Relaxed structures: CF on ZrSSe

In the stack, the two sheets are strained by up to about 3% to share a cell.

The stack (C18F18S4Se4Zr4), relaxed in r2SCAN+rVV10:
48
Lattice="7.5999 0 0 -3.7999 6.5817 0 0 0 23.34" pbc="T T F"
S 0 2.194 7.028
S 3.8 2.194 7.028
S -1.9 5.485 7.028
S 1.9 5.485 7.028
Zr 0 0 8.384
Zr 3.8 0 8.385
Zr -1.9 3.291 8.385
Zr 1.9 3.291 8.385
Se 1.899 1.097 9.98
Se 5.701 1.096 9.978
Se 0.001 4.388 9.98
Se 3.799 4.389 9.979
F 0.31 1.632 13.1
F 2.844 1.633 13.102
F 5.376 1.633 13.104
F -0.958 3.826 13.102
F 1.577 3.827 13.1
F 4.11 3.825 13.104
F -2.223 6.02 13.1
F 0.309 6.021 13.1
F 2.844 6.02 13.1
C 0.31 1.632 14.478
C 2.844 1.633 14.479
C 5.377 1.633 14.482
C -0.957 3.826 14.48
C 1.577 3.826 14.478
C 4.11 3.826 14.481
C -2.223 6.02 14.478
C 0.31 6.021 14.478
C 2.843 6.02 14.478
C 0.31 0.17 14.965
C 2.843 0.17 14.965
C 5.377 0.17 14.965
C -0.957 2.364 14.966
C 1.577 2.364 14.965
C 4.11 2.364 14.967
C -2.223 4.558 14.966
C 0.31 4.558 14.965
C 2.843 4.558 14.965
F 0.311 0.17 16.341
F 2.843 0.17 16.341
F 5.377 0.169 16.341
F -0.956 2.365 16.342
F 1.577 2.363 16.341
F 4.109 2.363 16.343
F -2.223 4.559 16.342
F 0.31 4.558 16.341
F 2.843 4.558 16.341
